Relaxed point defects in Sc4ZnSnS12Ga2 (P21)

Each is one defect in a periodic cell, named by the atoms that it adds and removes. Nearby atoms may have rearranged, and its site needn't be the most stable one. Unless it was free, the lattice is the bulk crystal's, which may come from another functional.

S in place of one Zn atom (Ga8S49Sc16Sn4Zn3, charge +1, atomic moments summing to 0.7 μB), relaxed in r2SCAN:
80
Lattice="-7.5024 0 10.1468 7.501 0 10.1615 -7.5017 12.4183 -0.0073" pbc="T T T"
Sc -4.797 7.612 1.542
S -6.581 7.38 3.395
S -2.884 7.377 3.437
S -2.83 2.147 3.531
S 0.945 2.168 3.526
Sc -2.8 4.735 3.639
S -6.532 10.905 4.663
Ga -0.945 2.474 4.823
Ga -4.7 2.461 4.876
Ga -6.54 8.693 5.247
S -4.712 4.705 5.275
S -0.947 4.704 5.329
Ga -2.796 8.693 5.305
Sc -8.313 11.035 6.429
Sc -4.723 11.061 6.412
S -8.406 8.413 6.574
S -4.685 8.412 6.581
S -0.939 8.361 6.639
S -0.967 1.229 6.701
S 2.865 1.246 6.713
S -4.679 1.209 6.767
S -6.498 11.231 8.168
S -10.249 11.224 8.347
S -2.834 11.239 8.337
Sc 0.9 1.328 8.526
S -6.644 4.037 8.522
S 0.849 4.016 8.48
S -2.737 4.07 8.536
Sc -6.614 1.349 8.61
Sc -2.744 1.472 8.605
Sc 4.755 1.464 8.589
Sn 2.78 3.791 9.845
Sn -4.697 3.815 9.882
Zn -8.447 3.643 9.983
Zn -0.91 3.634 9.999
S 0.953 7.528 9.979
S -10.293 7.596 10.012
S -2.901 7.675 10.023
S -6.669 8.02 10.119
Zn 0.93 9.842 10.245
S -0.917 1.316 10.253
S 6.549 1.342 10.291
S -4.674 1.438 10.326
S 2.816 1.414 10.278
Sn -10.406 9.972 10.364
Sn -2.771 10.07 10.437
S -7.005 9.997 10.57
Sc -0.881 7.528 11.659
S -12.289 10.248 11.77
S -0.8 10.193 11.77
S -8.44 4.927 11.91
S -0.946 4.939 11.896
S 2.816 4.995 11.935
S -4.724 5.125 11.906
Sc -8.522 7.414 11.873
Sc -4.648 7.817 11.878
S -8.532 10.143 12.022
S -4.517 10.344 12.054
S -6.579 7.418 13.602
S -2.772 7.412 13.577
S 0.939 2.129 13.696
S -2.813 2.166 13.657
Sc -2.768 4.779 13.74
Sc 0.878 4.738 13.756
Sc -6.594 4.758 13.782
Ga -4.672 2.5 14.991
Ga -0.947 2.457 14.989
S -10.238 10.913 14.951
S -6.55 10.895 14.962
S -2.808 10.958 15.004
S -4.68 4.738 15.411
Ga -2.789 8.728 15.438
S -0.949 4.69 15.475
Ga -6.552 8.674 15.504
Sc -8.379 10.991 16.691
Sc -4.712 11.02 16.676
S -4.653 8.382 16.77
S -0.924 1.199 16.877
S -6.535 11.167 18.527
S -2.742 4.08 18.674

S in place of one Sc atom (Ga8S49Sc15Sn4Zn4, charge +1), loosely relaxed in r2SCAN:
80
Lattice="-7.5024 0 10.1468 7.501 0 10.1615 -7.5017 12.4183 -0.0073" pbc="T T T"
Sc -4.76 7.652 1.554
S -6.561 7.421 3.435
S -2.835 7.408 3.401
S -2.852 2.145 3.498
S 0.945 2.14 3.529
Sc -2.769 4.778 3.6
Ga -0.967 2.427 4.811
S -6.569 10.956 4.814
Ga -4.687 2.489 4.86
S -4.688 4.726 5.269
S -0.957 4.662 5.33
Ga -6.564 8.718 5.302
Ga -2.815 8.693 5.27
Sc -8.486 11.066 6.424
Sc -4.64 11.101 6.414
S -8.433 8.446 6.626
S -0.949 8.353 6.613
S -4.695 8.463 6.623
S -1.009 1.181 6.678
S 2.879 1.206 6.714
S -4.735 1.208 6.755
S -2.829 11.22 8.345
Sc -2.806 1.433 8.438
S 0.798 4.235 8.405
S -10.309 11.226 8.36
Sc 4.753 1.436 8.466
S -2.758 4.016 8.545
S -6.667 3.943 8.568
S -6.547 11.388 8.559
Sc -6.644 1.293 8.681
S 0.877 1.046 9.005
Sn 2.656 3.901 9.749
Sn -4.713 3.756 9.919
Zn -0.857 3.876 9.916
S -10.317 7.634 9.988
S 0.946 7.558 10.026
S -6.549 7.704 10.022
S -2.823 7.656 10.004
Zn -8.471 3.606 10.058
S -0.725 1.311 10.281
S 2.558 1.349 10.282
S 6.442 1.287 10.294
S -4.609 1.367 10.318
Zn 0.931 9.863 10.305
Sn -10.305 10.003 10.446
Sn -2.773 10.031 10.443
Zn -6.566 9.975 10.475
Sc -8.389 7.552 11.709
Sc -0.874 7.564 11.714
Sc -4.74 7.707 11.724
S -0.843 10.239 11.81
S -12.271 10.277 11.77
S -8.437 4.957 11.909
S -4.687 5.046 11.941
S -0.947 4.957 11.925
S 2.806 4.974 11.909
S -8.41 10.247 11.876
S -4.697 10.334 11.85
S -6.56 7.395 13.582
S -2.809 7.429 13.564
S -2.796 2.176 13.669
S 0.938 2.15 13.709
Sc -6.614 4.743 13.779
Sc -2.772 4.803 13.79
Sc 0.896 4.775 13.771
Ga -4.679 2.473 15.004
Ga -0.941 2.476 15
S -10.257 10.934 14.956
S -6.561 10.889 14.95
S -2.865 10.939 14.976
S -4.695 4.714 15.433
Ga -2.814 8.7 15.435
S -0.932 4.704 15.505
Ga -6.559 8.652 15.464
Sc -8.378 10.955 16.676
Sc -4.756 10.98 16.686
S -4.677 8.368 16.772
S -0.893 1.191 16.883
S -6.568 11.135 18.539
S -2.778 4.016 18.714

S in place of one Sc atom (Ga8S49Sc15Sn4Zn4, charge -1), loosely relaxed in r2SCAN:
80
Lattice="-7.5024 0 10.1468 7.501 0 10.1615 -7.5017 12.4183 -0.0073" pbc="T T T"
Sc -4.757 7.679 1.544
S -6.553 7.39 3.418
S -2.822 7.461 3.368
S -2.781 2.214 3.637
S 0.904 2.205 3.643
Sc -2.765 4.846 3.633
S -6.711 10.739 4.62
Ga -4.678 2.516 4.926
Ga -0.943 2.607 4.98
Ga -2.852 8.742 5.238
S -4.697 4.755 5.305
S -0.937 4.881 5.332
Ga -6.693 8.545 5.412
S -8.446 11.462 5.52
S -0.951 8.418 6.549
S -4.696 8.393 6.589
Sc -4.82 11.013 6.618
S -8.462 8.022 6.651
S -4.657 1.199 6.776
S 2.79 1.212 6.783
S -0.939 1.638 6.973
S -10.239 11.233 8.289
S -2.802 11.217 8.322
S -6.508 11.184 8.395
S -6.659 3.99 8.511
Sc -6.613 1.33 8.613
Sc 4.737 1.453 8.612
S 0.864 4.01 8.587
S -2.761 4.071 8.608
Sc 0.868 1.293 8.681
Sc -2.735 1.421 8.671
Sn -4.731 3.797 9.9
Sn 2.809 3.808 9.908
Zn -8.436 3.644 10.02
S 0.941 7.537 10.018
S -10.343 7.629 9.967
S -6.537 7.558 10.002
S -2.813 7.614 9.981
Zn -0.933 3.614 10.06
S 6.547 1.324 10.294
Zn -6.559 9.892 10.251
Zn 0.93 9.85 10.271
Sn -10.309 10.034 10.333
S -0.955 1.319 10.396
S -4.728 1.422 10.357
S 2.862 1.435 10.363
Sn -2.798 9.997 10.399
Sc -8.391 7.568 11.649
Sc -0.882 7.513 11.716
Sc -4.746 7.665 11.693
S -8.378 10.202 11.742
S -12.264 10.28 11.728
S -0.856 10.204 11.755
S -4.743 10.269 11.769
S -0.939 4.93 11.944
S -8.446 4.954 11.914
S -4.7 5.027 11.965
S 2.833 5.038 11.975
S -2.833 7.387 13.541
S -6.567 7.45 13.545
S -2.845 2.166 13.725
S 0.968 2.157 13.73
Sc -6.617 4.816 13.777
Sc -2.769 4.798 13.785
Sc 0.894 4.778 13.787
S -2.689 10.755 14.788
Ga -0.943 2.466 14.995
S -6.476 10.943 14.963
S -10.383 10.984 15.021
Ga -4.698 2.521 15.079
Ga -6.537 8.706 15.427
S -0.939 4.685 15.507
S -4.692 4.762 15.454
Ga -2.701 8.544 15.524
Sc -8.395 11.009 16.614
S -4.68 8.383 16.75
Sc -4.68 11.002 16.772
S -0.938 1.206 16.885
S -6.56 11.141 18.505
S -2.736 4.06 18.693

S in place of one Sc atom (Ga8S49Sc15Sn4Zn4, charge -3), loosely relaxed in r2SCAN:
80
Lattice="-7.5024 0 10.1468 7.501 0 10.1615 -7.5017 12.4183 -0.0073" pbc="T T T"
Sc -4.754 7.697 1.57
S -6.574 7.426 3.414
S -2.812 7.497 3.401
S 0.913 2.23 3.665
S -2.806 2.318 3.655
Sc -2.764 4.918 3.684
S -6.469 10.916 4.665
Ga -4.675 2.591 4.99
Ga -0.945 2.617 4.999
S -4.707 4.837 5.347
Ga -6.688 8.824 5.321
Ga -2.837 8.777 5.296
S -0.918 4.887 5.385
S -9.717 11.847 5.464
S -8.43 8.114 6.547
Sc -4.867 11.017 6.459
S -4.703 8.399 6.578
S -0.905 8.39 6.568
S 2.829 1.237 6.827
S -4.72 1.306 6.849
S -0.896 1.531 6.928
S -10.14 11.176 8.309
S -2.797 11.215 8.341
S -6.505 11.165 8.384
Sc -2.704 1.34 8.645
S -6.67 3.957 8.58
S -2.751 4.025 8.627
S 0.879 3.978 8.609
Sc 0.885 1.204 8.676
Sc -6.611 1.256 8.668
Sc 4.744 1.412 8.67
Sn -4.719 3.726 9.914
S -2.799 7.557 9.944
Sn 2.797 3.778 9.962
S -6.576 7.481 9.99
S 0.975 7.529 10.009
S -10.345 7.641 10.008
Zn -8.439 3.631 10.096
Zn -0.92 3.57 10.061
Zn -6.591 9.824 10.177
Zn 0.962 9.858 10.27
S -0.944 1.288 10.397
S 6.546 1.316 10.368
S -4.683 1.364 10.384
S 2.843 1.408 10.41
Sn -2.775 9.944 10.363
Sn -10.341 10.073 10.395
Sc -4.751 7.606 11.646
Sc -0.858 7.486 11.691
Sc -8.404 7.588 11.671
S -4.768 10.186 11.669
S -8.343 10.177 11.75
S -0.85 10.156 11.751
S -12.291 10.26 11.815
S -0.91 4.889 11.945
S -8.447 4.963 11.971
S -4.703 4.967 11.968
S 2.833 5.037 12.012
S -2.832 7.286 13.472
S -6.539 7.459 13.556
S -2.827 2.131 13.775
S 0.979 2.199 13.786
Sc -6.608 4.843 13.811
Sc -2.756 4.758 13.771
Sc 0.894 4.841 13.82
S -3.101 10.487 14.411
S -6.518 10.974 14.974
Ga -4.695 2.521 15.117
Ga -0.928 2.473 15.059
S -10.263 11.001 15.055
Ga -2.701 8.5 15.444
S -0.952 4.699 15.53
S -4.667 4.767 15.466
Ga -6.474 8.75 15.456
Sc -4.426 11.115 16.551
Sc -8.328 10.985 16.691
S -4.628 8.391 16.753
S -0.936 1.212 16.948
S -6.448 11.138 18.508
S -2.738 4.039 18.765

S in place of one Sc atom (Ga8S49Sc15Sn4Zn4, charge -5), loosely relaxed in r2SCAN:
80
Lattice="-7.5024 0 10.1468 7.501 0 10.1615 -7.5017 12.4183 -0.0073" pbc="T T T"
Sc -4.669 7.828 1.5
S -4.967 10.213 1.901
S -6.546 7.422 3.4
S -2.802 7.391 3.379
S -2.85 2.182 3.495
Sc -2.782 4.788 3.526
S 0.972 2.155 3.558
Ga -0.98 2.423 4.846
S -6.576 10.973 4.762
Ga -4.688 2.511 4.87
S -4.683 4.757 5.237
Ga -2.817 8.734 5.201
Ga -6.574 8.758 5.237
S -0.96 4.695 5.271
S -8.484 8.373 6.458
S -4.669 8.397 6.511
S -0.919 8.379 6.514
Sc -8.449 11.088 6.508
Sc -4.813 11.09 6.543
S -0.824 1.235 6.685
S -4.635 1.268 6.736
S 2.822 1.224 6.823
S -10.364 11.143 8.108
S -6.59 10.779 8.23
S -2.807 11.214 8.32
Sc -6.603 1.293 8.548
S -6.622 3.966 8.507
S -2.702 3.999 8.472
S 0.851 4.302 8.554
Sc -2.455 1.225 8.673
Sc 4.676 1.453 8.661
S -0.359 0.414 9.75
Sn -4.631 3.674 9.81
Sn 2.681 3.659 9.852
S -2.779 7.595 9.934
Zn -8.448 3.616 9.986
Zn -0.841 3.806 9.957
S -6.544 7.413 9.975
S 0.973 7.643 9.984
S -10.273 8.143 10.077
S -4.688 1.315 10.238
Zn -6.628 9.752 10.247
S 6.611 1.309 10.264
Zn 1.009 9.946 10.347
Sn -2.793 9.975 10.366
S 2.984 1.406 10.469
S -1.344 1.796 10.948
Sn -10.156 10.716 10.85
Sc -4.764 7.591 11.626
Sc -8.419 7.615 11.652
Sc -0.819 7.596 11.664
S -4.756 10.195 11.678
S -0.89 10.25 11.748
S -8.436 4.915 11.88
S -4.655 4.938 11.891
S -0.946 5.057 11.942
S 2.83 5.06 11.882
S -8.027 9.987 12.105
S -6.513 7.321 13.549
S -2.83 7.422 13.467
S 0.942 2.197 13.69
Sc -6.624 4.727 13.727
Sc 0.929 4.841 13.705
S -2.838 2.207 13.76
Sc -2.771 4.827 13.773
S -2.811 10.954 14.834
S -6.562 10.936 14.923
Ga -0.927 2.494 15.007
S -10.304 10.969 15.004
Ga -4.698 2.477 15.137
Ga -2.821 8.747 15.31
S -4.706 4.748 15.417
Ga -6.525 8.698 15.354
S -0.912 4.726 15.477
Sc -8.362 10.992 16.645
Sc -4.637 11.09 16.606
S -4.668 8.41 16.659
S -0.94 1.199 16.862
S -6.541 11.139 18.495
S -2.775 4.041 18.707

S in place of one Sc atom (Ga8S49Sc15Sn4Zn4, charge -2, atomic moments summing to 0.7 μB), loosely relaxed in r2SCAN:
80
Lattice="-7.5024 0 10.1468 7.501 0 10.1615 -7.5017 12.4183 -0.0073" pbc="T T T"
Sc -4.753 7.695 1.561
S -6.571 7.44 3.415
S -2.815 7.494 3.391
S 0.919 2.231 3.664
S -2.79 2.307 3.664
Sc -2.76 4.911 3.684
S -6.64 10.93 4.785
Ga -4.675 2.585 4.98
Ga -0.927 2.632 5.012
S -4.701 4.826 5.348
Ga -6.71 8.776 5.334
Ga -2.851 8.785 5.273
S -9.665 11.873 5.35
S -0.913 4.892 5.385
Sc -4.878 11.025 6.513
S -8.456 8.084 6.581
S -4.722 8.412 6.563
S -0.928 8.415 6.559
S 2.827 1.236 6.829
S -4.689 1.259 6.815
S -0.893 1.465 6.901
S -10.15 11.18 8.305
S -2.792 11.214 8.331
S -6.474 11.183 8.438
S -6.652 3.955 8.563
S -2.738 4.023 8.605
S 0.876 3.981 8.61
Sc 0.894 1.237 8.693
Sc -6.601 1.262 8.652
Sc -2.703 1.36 8.654
Sc 4.752 1.418 8.666
Sn -4.704 3.732 9.907
Sn 2.808 3.78 9.959
S -6.566 7.512 9.996
S 0.97 7.526 10.007
S -10.338 7.632 10.001
S -2.802 7.578 9.963
Zn -8.419 3.623 10.084
Zn -0.922 3.587 10.072
Zn -6.593 9.846 10.232
Zn 0.965 9.856 10.233
S -0.945 1.297 10.399
S 6.563 1.305 10.352
S -4.68 1.362 10.372
S 2.862 1.412 10.414
Sn -2.78 9.967 10.37
Sn -10.315 10.052 10.379
Sc -0.854 7.503 11.69
Sc -8.396 7.575 11.675
Sc -4.752 7.618 11.656
S -4.754 10.203 11.714
S -0.833 10.172 11.729
S -8.361 10.182 11.776
S -12.276 10.275 11.766
S -0.914 4.911 11.952
S -8.443 4.958 11.963
S -4.691 4.981 11.962
S 2.835 5.045 12.01
S -2.837 7.309 13.498
S -6.54 7.455 13.557
S -2.824 2.139 13.772
S 0.983 2.205 13.775
Sc -2.757 4.749 13.776
Sc -6.602 4.835 13.804
Sc 0.896 4.838 13.822
S -3.073 10.46 14.398
Ga -0.923 2.475 15.05
S -10.311 11.012 15.048
S -6.496 10.964 14.964
Ga -4.691 2.521 15.118
Ga -6.507 8.741 15.442
S -0.949 4.702 15.529
S -4.665 4.769 15.464
Ga -2.756 8.396 15.512
Sc -4.437 11.062 16.572
Sc -8.338 11.005 16.664
S -4.672 8.375 16.784
S -0.927 1.214 16.937
S -6.441 11.133 18.472
S -2.725 4.041 18.763

S in place of one Sc atom (Ga8S49Sc15Sn4Zn4, charge -4, atomic moments summing to 0.7 μB), loosely relaxed in r2SCAN:
80
Lattice="-7.5024 0 10.1468 7.501 0 10.1615 -7.5017 12.4183 -0.0073" pbc="T T T"
Sc -4.636 7.763 1.479
S -2.786 7.392 3.369
S -6.5 7.463 3.386
S -2.823 2.182 3.543
S 0.975 2.154 3.617
Sc -2.773 4.785 3.559
S -6.573 10.973 4.766
Ga -0.963 2.442 4.912
Ga -4.683 2.524 4.879
S -4.687 4.771 5.239
Ga -2.839 8.724 5.206
S -0.949 4.716 5.305
Ga -6.582 8.757 5.257
S -8.496 8.389 6.477
S -4.686 8.392 6.53
S -0.94 8.383 6.517
Sc -8.439 11.095 6.517
Sc -4.827 11.088 6.579
S -4.658 1.266 6.74
S -0.83 1.244 6.76
S 2.807 1.219 6.842
S -10.427 11.185 8.122
S -6.627 10.809 8.281
S -2.821 11.217 8.339
S -2.764 4.077 8.437
S -6.643 3.964 8.521
S 0.904 4.412 8.48
Sc -6.628 1.3 8.557
Sc -2.546 1.325 8.655
Sc 4.652 1.456 8.672
Sn -4.653 3.701 9.826
Sn 2.675 3.696 9.827
Zn -0.821 3.938 9.819
S -0.689 0.312 9.958
Zn -8.458 3.594 9.996
S -6.489 7.374 9.984
S -2.742 7.615 9.951
S 1.004 7.651 9.99
S -10.232 7.867 10
S -4.704 1.33 10.246
Zn -6.557 9.696 10.249
S 6.584 1.291 10.274
Zn 1.041 9.953 10.307
S 2.902 1.434 10.44
Sn -2.753 9.994 10.394
Sn -10.068 10.386 10.573
S -1.394 1.982 10.908
Sc -4.709 7.576 11.646
Sc -8.366 7.485 11.651
Sc -0.792 7.604 11.678
S -4.731 10.185 11.706
S -0.825 10.264 11.759
S -8.416 4.865 11.914
S -4.644 4.933 11.918
S -0.928 5.065 11.911
S 2.845 5.057 11.887
S -12.251 10.283 11.862
S -8.094 9.936 12.03
S -6.497 7.325 13.547
S -2.795 7.427 13.481
S 0.951 2.209 13.698
Sc 0.936 4.848 13.693
S -2.824 2.205 13.781
Sc -6.6 4.718 13.77
Sc -2.746 4.819 13.769
S -6.61 10.933 14.888
S -2.815 10.97 14.864
Ga -0.913 2.509 15.023
S -10.346 10.961 15.014
Ga -4.669 2.478 15.162
Ga -2.83 8.755 15.32
S -4.67 4.755 15.427
Ga -6.56 8.698 15.354
S -0.891 4.748 15.468
Sc -8.406 11.003 16.636
Sc -4.704 11.087 16.565
S -4.692 8.427 16.653
S -0.955 1.207 16.872
S -6.563 11.143 18.467
S -2.764 4.04 18.711

S in place of one Ga atom (Ga7S49Sc16Sn4Zn4, charge +3), loosely relaxed in r2SCAN:
80
Lattice="-7.5024 0 10.1468 7.501 0 10.1615 -7.5017 12.4183 -0.0073" pbc="T T T"
S -0.912 1.389 0.202
Sc -4.75 7.682 1.512
S -6.576 7.405 3.377
S -2.805 7.421 3.352
S -2.795 2.175 3.577
Sc -2.8 4.841 3.597
S 1.204 2.125 3.726
S -6.562 10.881 4.791
Ga -4.703 2.489 4.908
Ga -1.112 2.555 5.05
Ga -2.791 8.665 5.242
S -4.699 4.734 5.272
S -0.895 4.758 5.329
Ga -6.586 8.639 5.268
Sc -4.725 10.827 6.483
Sc -8.391 10.935 6.52
S 2.815 1.345 6.578
S -8.445 8.338 6.596
S -4.684 8.303 6.56
S -0.945 8.335 6.598
S -4.688 1.2 6.769
S -0.938 1.186 6.781
S -6.513 11.23 8.336
S -2.847 11.301 8.316
S -10.312 11.235 8.352
S -6.65 4.012 8.466
S 0.826 4.005 8.499
S -2.757 4.073 8.499
Sc -6.585 1.312 8.632
Sc -2.805 1.444 8.637
Sc 0.769 1.362 8.727
Sc 4.849 1.493 8.695
Sn -4.721 3.833 9.838
Sn 2.788 3.821 9.843
Zn -8.41 3.697 9.964
Zn -0.972 3.682 9.98
S 0.948 7.546 9.988
S -10.311 7.634 9.962
S -6.543 7.591 9.974
S -2.824 7.687 9.954
Zn -6.552 9.917 10.25
S 2.823 1.427 10.251
Zn 0.935 9.868 10.278
S -1.011 1.378 10.374
S -4.692 1.46 10.363
Sn -10.298 10.019 10.424
Sn -2.803 10.074 10.408
Sc -8.376 7.601 11.64
Sc -0.877 7.609 11.64
Sc -4.749 7.732 11.645
S -8.338 10.23 11.767
S -0.855 10.241 11.774
S -12.267 10.278 11.757
S -4.764 10.323 11.758
S -8.435 4.926 11.904
S -0.946 4.937 11.902
S -4.684 5.042 11.943
S 2.815 5.009 11.931
S -2.835 7.44 13.537
Sc -6.683 4.886 13.645
Sc -2.69 4.944 13.65
S -6.538 7.403 13.569
S 0.897 2.164 13.731
Sc 0.912 4.806 13.751
S -3.036 2.134 13.856
S -10.309 10.917 15.003
S -6.559 10.888 14.953
S -2.805 10.935 15.026
S -4.672 2.512 15.074
Ga -0.831 2.549 15.17
Ga -2.815 8.705 15.441
S -4.682 4.477 15.523
S -0.982 4.761 15.481
Ga -6.554 8.669 15.467
Sc -8.389 10.934 16.672
Sc -4.732 10.977 16.683
S -4.677 8.326 16.757
S -0.945 1.186 16.921
S -6.568 11.157 18.526
S -2.734 4.088 18.667

S in place of one Ga atom (Ga7S49Sc16Sn4Zn4, charge +1), loosely relaxed in r2SCAN:
80
Lattice="-7.5024 0 10.1468 7.501 0 10.1615 -7.5017 12.4183 -0.0073" pbc="T T T"
Sc -4.747 7.706 1.535
S -6.559 7.439 3.408
S -2.814 7.454 3.383
S 0.812 2.174 3.46
S -2.831 2.209 3.572
Sc -2.79 4.852 3.64
S -6.562 10.941 4.807
Ga -4.681 2.522 4.927
Ga -1.015 2.523 4.921
S -4.684 4.768 5.318
S -0.905 4.755 5.344
Ga -6.559 8.703 5.289
Ga -2.828 8.73 5.261
Sc -8.403 10.988 6.518
Sc -4.743 10.996 6.549
S -8.444 8.38 6.584
S -4.688 8.382 6.597
S -0.956 8.387 6.589
S -4.684 1.22 6.776
S -0.935 1.223 6.757
S 2.788 1.207 6.848
S -10.326 11.246 8.349
S -6.579 11.167 8.385
S -2.817 11.253 8.364
S -6.661 4.019 8.498
S 0.85 4.002 8.527
S -2.744 4.078 8.54
Sc -6.627 1.336 8.61
Sc -2.765 1.462 8.629
Sc 4.751 1.472 8.645
Sc 0.862 1.331 8.677
Sn -4.723 3.817 9.858
Sn 2.784 3.811 9.901
Zn -8.44 3.667 9.99
Zn -0.939 3.655 10.017
S -6.546 7.566 10.012
S 0.955 7.573 10.011
S -10.312 7.655 9.977
S -2.814 7.657 9.987
S -4.7 1.444 10.335
S -0.978 1.351 10.338
S 6.553 1.362 10.323
Zn -6.564 9.881 10.286
Zn 0.94 9.888 10.28
S 2.821 1.435 10.362
Sn -10.288 10.035 10.424
Sn -2.789 10.038 10.44
Sc -8.379 7.585 11.683
Sc -0.872 7.588 11.687
Sc -4.744 7.693 11.692
S -8.346 10.233 11.793
S -0.842 10.239 11.796
S -12.258 10.309 11.758
S -4.759 10.294 11.778
S -8.477 4.961 11.897
S -4.683 5.03 11.945
S -0.884 4.975 11.9
S 2.826 5.055 11.959
S -2.634 2.209 13.526
S -6.544 7.381 13.585
S -2.834 7.39 13.557
S 0.987 2.195 13.719
Sc -6.697 4.777 13.663
Sc -2.664 4.779 13.665
Sc 0.928 4.816 13.794
S -4.715 2.269 14.862
S -6.569 10.919 14.941
Ga -0.877 2.504 15.022
S -2.814 10.947 15.011
S -10.329 10.976 15.02
S -4.693 4.234 15.393
Ga -6.57 8.692 15.446
Ga -2.813 8.707 15.414
S -0.952 4.738 15.488
S -4.687 8.37 16.74
Sc -8.4 10.997 16.666
Sc -4.74 11.009 16.669
S -0.959 1.227 16.887
S -6.568 11.171 18.52
S -2.762 4.083 18.692

S in place of one Ga atom (Ga7S49Sc16Sn4Zn4, charge +2, atomic moments summing to 0.7 μB), loosely relaxed in r2SCAN:
80
Lattice="-7.5024 0 10.1468 7.501 0 10.1615 -7.5017 12.4183 -0.0073" pbc="T T T"
Sc -4.747 7.697 1.525
S -6.557 7.426 3.398
S -2.802 7.444 3.37
S -2.75 2.205 3.603
Sc -2.757 4.856 3.618
S 0.947 2.051 3.778
S -6.606 10.888 4.806
Ga -4.634 2.524 4.919
Ga -1.062 2.57 5.072
S -4.635 4.77 5.306
Ga -6.598 8.65 5.295
Ga -2.815 8.701 5.256
S -0.871 4.794 5.355
Sc -4.761 10.892 6.492
S -8.46 8.338 6.614
S -4.695 8.339 6.583
S -0.971 8.37 6.614
Sc -8.416 10.943 6.556
S 2.599 1.26 6.689
S -4.679 1.216 6.77
S -1.001 1.198 6.824
S -2.869 11.301 8.322
S -6.673 4.049 8.449
S -10.335 11.239 8.377
S -6.546 11.213 8.376
S 0.821 4.021 8.514
S -2.763 4.078 8.535
Sc -6.631 1.352 8.559
Sc 4.783 1.515 8.599
Sc 0.768 1.372 8.724
Sc -2.823 1.46 8.676
Sn -4.756 3.847 9.838
Zn -8.444 3.706 9.941
Sn 2.776 3.836 9.861
Zn -0.964 3.698 10.009
S -10.307 7.639 9.973
S -6.529 7.575 10.008
S 0.95 7.572 10.006
S -2.818 7.689 9.984
S 2.82 1.446 10.26
S 6.527 1.388 10.272
S -4.762 1.471 10.341
Zn -6.549 9.897 10.278
Zn 0.938 9.894 10.28
S -1.021 1.39 10.4
Sn -10.293 10.02 10.444
Sn -2.801 10.076 10.415
Sc -8.372 7.584 11.663
Sc -0.871 7.612 11.681
Sc -4.732 7.704 11.693
S -8.337 10.223 11.791
S -12.268 10.294 11.766
S -4.754 10.305 11.78
S -0.855 10.259 11.778
S -8.414 4.92 11.906
S -4.666 5.023 11.948
S -0.856 4.977 11.899
S 2.862 5.044 11.936
S -2.46 2.156 13.388
S -6.546 7.393 13.598
S -2.829 7.373 13.571
S 1.081 2.186 13.674
Sc -2.62 4.779 13.659
Sc -6.65 4.857 13.676
Sc 0.98 4.811 13.78
Ga -0.795 2.468 14.948
S -4.856 2.298 15.048
S -10.343 10.948 15.003
S -6.575 10.901 14.957
S -2.814 10.924 15.041
S -4.682 4.304 15.448
Ga -2.824 8.685 15.436
S -0.903 4.695 15.468
Ga -6.582 8.682 15.484
Sc -8.417 10.983 16.668
Sc -4.747 10.987 16.689
S -0.976 1.219 16.829
S -4.696 8.348 16.767
S -6.59 11.18 18.52
S -2.774 4.113 18.647

S in place of one Sn atom (Ga8S49Sc16Sn3Zn4, charge +2), relaxed in r2SCAN:
80
Lattice="-7.5024 0 10.1468 7.501 0 10.1615 -7.5017 12.4183 -0.0073" pbc="T T T"
S -0.941 1.34 0.18
Sc -4.744 7.671 1.563
S -6.592 7.442 3.406
S -2.821 7.462 3.393
S -2.822 2.201 3.563
S 0.958 2.162 3.591
Sc -2.767 4.817 3.647
S -6.571 10.908 4.776
Ga -4.685 2.519 4.9
Ga -0.945 2.494 4.866
S -4.706 4.768 5.292
Ga -6.588 8.68 5.311
Ga -2.817 8.702 5.298
S -0.927 4.734 5.358
Sc -8.425 11.019 6.493
Sc -4.805 10.985 6.528
S -0.921 8.345 6.599
S -8.469 8.387 6.593
S -4.709 8.359 6.599
S -0.938 1.223 6.741
S -4.692 1.239 6.769
S 2.847 1.172 6.828
S -10.323 11.263 8.342
S -6.591 11.181 8.356
S -6.677 4.025 8.515
S 0.85 4.029 8.519
S -2.75 4.132 8.535
Sc -6.628 1.37 8.625
Sc 0.872 1.375 8.635
Sc -2.757 1.5 8.601
S -2.806 11.024 8.558
Sc 4.744 1.503 8.692
Sn -4.724 3.819 9.853
Sn 2.773 3.818 9.906
S -2.81 7.928 9.861
Zn -8.431 3.655 10.049
Zn -0.941 3.666 10.005
S -6.513 7.523 10.021
S 0.912 7.539 10.033
S -10.329 7.652 9.985
Zn -6.691 9.792 10.118
Zn 1.025 9.814 10.149
S -0.968 1.366 10.301
S -4.682 1.455 10.324
S -2.789 9.902 10.326
S 2.799 1.436 10.363
Sn -10.299 10.038 10.412
S -4.418 10.324 11.444
S -1.177 10.286 11.461
Sc -8.405 7.525 11.701
Sc -0.858 7.459 11.748
S -12.302 10.294 11.737
Sc -4.784 7.615 11.752
S -8.316 10.217 11.751
S -8.435 4.958 11.94
S -0.967 4.961 11.918
S -4.654 5.056 11.928
S 2.807 5.042 11.972
S -2.82 7.445 13.507
S -6.547 7.447 13.557
S -2.824 2.159 13.741
S 0.932 2.158 13.745
Sc -6.602 4.757 13.792
Sc -2.775 4.771 13.824
Sc 0.889 4.75 13.806
S -6.559 10.908 14.929
S -2.807 10.953 14.963
Ga -0.952 2.445 15.055
Ga -4.68 2.473 15.09
S -10.309 10.963 15.137
Ga -2.815 8.717 15.408
S -4.692 4.728 15.463
S -0.943 4.69 15.527
Ga -6.535 8.679 15.466
Sc -4.705 11.05 16.643
Sc -8.322 10.954 16.686
S -4.661 8.399 16.752
S -0.98 1.159 16.947
S -6.527 11.183 18.509
S -2.747 4.062 18.726
